Relaxed structures: P63/mmc Mg(10-10) on Cmc21 WP2(010)

5 cells of Mg(10-10) on 5 of WP2(010), with [2-423] along [201]; the film is strained by −0.9% and −3.2% in the plane and +1.5% along its normal. The learned potential PET-MAD placed the film on the substrate, for up to three pairs of terminations. DFT then relaxed up to 6 Å on each side of the interface, with the rest of the substrate held and the rest of the film rigid, and the same atoms of each slab alone.

The interface (Mg50P60W30), relaxed in r2SCAN+rVV10:
140
Lattice="-6.3431 4.9722 0 -3.1716 -9.9445 0 0 0 43.2" pbc="T T F"
P -7.925 -6.155 6.997
P -4.754 -6.155 6.997
P -7.925 -1.183 6.997
P -4.754 -1.183 6.997
P -1.582 -1.183 6.997
W -6.339 -7.444 8.406
W -3.168 -7.444 8.406
P -7.925 -4.407 8.366
P -4.753 -4.407 8.366
P -1.582 -4.407 8.366
W -6.339 -2.472 8.406
W -3.168 -2.472 8.406
P -4.753 0.565 8.366
P -1.582 0.565 8.366
W -6.339 2.5 8.406
P -4.753 -6.862 10.141
P -7.925 -1.89 10.141
P -4.753 -1.89 10.141
P -1.582 -1.89 10.141
P -4.753 3.082 10.141
W -9.511 -4.973 10.303
W -6.34 -4.973 10.303
W -3.168 -4.973 10.303
W -6.34 -0.001 10.303
W -3.168 -0.001 10.303
P -4.755 -8.486 11.539
P -7.926 -3.513 11.539
P -4.755 -3.514 11.539
P -1.583 -3.514 11.539
P -4.755 1.459 11.539
P -6.343 -5.964 12.631
P -3.172 -5.964 12.631
P -6.343 -0.991 12.631
P -3.172 -0.991 12.631
P -6.343 3.981 12.631
W -4.757 -7.462 13.829
W -7.929 -2.49 13.829
W -4.757 -2.49 13.829
W -1.586 -2.49 13.829
W -4.757 2.482 13.829
P -3.172 -9.362 14.094
P -6.343 -4.39 14.094
P -3.172 -4.39 14.094
P -6.343 0.583 14.094
P -3.172 0.583 14.094
P -6.343 -6.876 15.644
P -3.172 -6.876 15.644
P -6.343 -1.904 15.644
P -3.172 -1.903 15.644
P -6.343 3.069 15.644
W -7.929 -4.976 15.909
W -4.757 -4.976 15.909
W -7.929 -0.004 15.909
W -4.757 -0.004 15.909
W -1.586 -0.004 15.909
P -3.172 -8.45 17.107
P -6.343 -3.478 17.107
P -3.172 -3.478 17.107
P -6.343 1.495 17.107
P -3.172 1.495 17.107
P -7.935 -6.004 18.185
P -4.76 -5.997 18.198
P -7.937 -1.033 18.187
P -4.759 -1.023 18.202
P -1.589 -1.015 18.204
W -3.185 -7.479 19.446
W -6.346 -2.499 19.433
W -3.18 -2.493 19.446
W -6.348 2.468 19.419
W -3.168 2.474 19.441
P -7.939 -4.405 19.61
P -4.757 -4.387 19.607
P -1.582 -4.395 19.598
P -4.743 0.56 19.641
P -1.617 0.567 19.656
W -6.344 -5.019 21.343
W -3.163 -5.005 21.344
P -7.949 -1.918 21.277
P -1.608 -1.896 21.284
P -4.754 3.065 21.262
P -4.756 -6.913 21.352
P -4.753 -1.954 21.358
W -6.358 -0.048 21.351
W -3.19 -0.03 21.45
W -6.344 4.946 21.383
P -7.901 -3.639 22.576
P -1.54 -3.617 22.599
P -4.897 1.387 22.615
P -4.773 -3.727 22.71
P -4.705 -8.61 22.753
Mg -7.447 -6.05 23.943
Mg -3.121 -2.027 23.942
Mg -2.584 -5.236 24.235
Mg -3.461 0.795 24.47
Mg -8.121 -3.03 24.884
Mg -6.52 1.83 24.906
Mg -5.93 -1.055 25.139
Mg -0.669 -0.211 25.065
Mg -4.673 -7.089 25.163
Mg -5.285 -4.081 25.262
Mg -2.717 -3.572 26.945
Mg -3.352 -0.675 26.967
Mg -4.001 2.377 26.975
Mg -7.78 -4.68 27.123
Mg -2.114 -6.474 27.169
Mg -4.296 -8.59 27.892
Mg -6.196 0.409 27.94
Mg -6.854 3.34 27.95
Mg -4.941 -5.584 28.014
Mg -5.61 -2.587 27.952
Mg -7.481 -6.08 29.8
Mg -2.406 -5.085 29.8
Mg -8.115 -3.097 29.8
Mg -3.04 -2.102 29.8
Mg -3.675 0.881 29.8
Mg -4.626 -7.076 30.757
Mg -5.261 -4.092 30.757
Mg -5.895 -1.109 30.757
Mg -0.82 -0.115 30.757
Mg -6.529 1.874 30.757
Mg -7.795 -4.587 32.579
Mg -2.72 -3.592 32.579
Mg -8.429 -1.603 32.579
Mg -3.355 -0.609 32.579
Mg -3.989 2.375 32.579
Mg -4.308 -8.566 33.509
Mg -4.942 -5.582 33.509
Mg -5.577 -2.599 33.509
Mg -6.211 0.384 33.509
Mg -6.845 3.368 33.509
Mg -7.477 -6.082 35.392
Mg -2.402 -5.088 35.392
Mg -8.111 -3.099 35.392
Mg -3.037 -2.104 35.392
Mg -3.671 0.879 35.392
Mg -4.622 -7.076 36.243
Mg -5.257 -4.093 36.243
Mg -5.891 -1.109 36.243
Mg -0.817 -0.115 36.243
Mg -6.526 1.874 36.243

The strained slab of P63/mmc Mg(10-10) alone (Mg50), relaxed in r2SCAN+rVV10:
50
Lattice="-6.3431 4.9722 0 -3.1716 -9.9445 0 0 0 25.6" pbc="T T F"
Mg -7.509 -6.054 6.788
Mg -2.434 -5.059 6.788
Mg -8.143 -3.07 6.788
Mg -3.068 -2.076 6.788
Mg -3.703 0.908 6.788
Mg -4.654 -7.048 7.634
Mg -5.289 -4.065 7.634
Mg -5.923 -1.081 7.634
Mg -0.849 -0.087 7.634
Mg -6.557 1.902 7.634
Mg -2.119 -6.55 9.557
Mg -7.827 -4.562 9.557
Mg -2.753 -3.567 9.557
Mg -3.387 -0.584 9.557
Mg -4.022 2.4 9.557
Mg -4.339 -8.54 10.487
Mg -4.973 -5.556 10.487
Mg -5.608 -2.573 10.487
Mg -0.533 -1.579 10.487
Mg -6.242 0.41 10.487
Mg -7.512 -6.053 12.321
Mg -2.438 -5.059 12.321
Mg -8.146 -3.07 12.321
Mg -3.072 -2.076 12.321
Mg -3.706 0.908 12.321
Mg -4.658 -7.049 13.278
Mg -5.292 -4.066 13.278
Mg -5.926 -1.083 13.278
Mg -0.852 -0.088 13.278
Mg -6.561 1.901 13.278
Mg -2.118 -6.549 15.101
Mg -7.826 -4.56 15.101
Mg -2.752 -3.566 15.101
Mg -3.386 -0.582 15.101
Mg -4.021 2.401 15.101
Mg -4.34 -8.539 16.03
Mg -4.974 -5.556 16.03
Mg -5.608 -2.572 16.03
Mg -0.534 -1.578 16.03
Mg -6.242 0.411 16.03
Mg -7.509 -6.056 17.913
Mg -2.434 -5.061 17.913
Mg -8.143 -3.072 17.913
Mg -3.068 -2.078 17.913
Mg -3.703 0.906 17.913
Mg -4.654 -7.05 18.764
Mg -5.288 -4.066 18.764
Mg -5.923 -1.083 18.764
Mg -0.848 -0.088 18.764
Mg -6.557 1.9 18.764
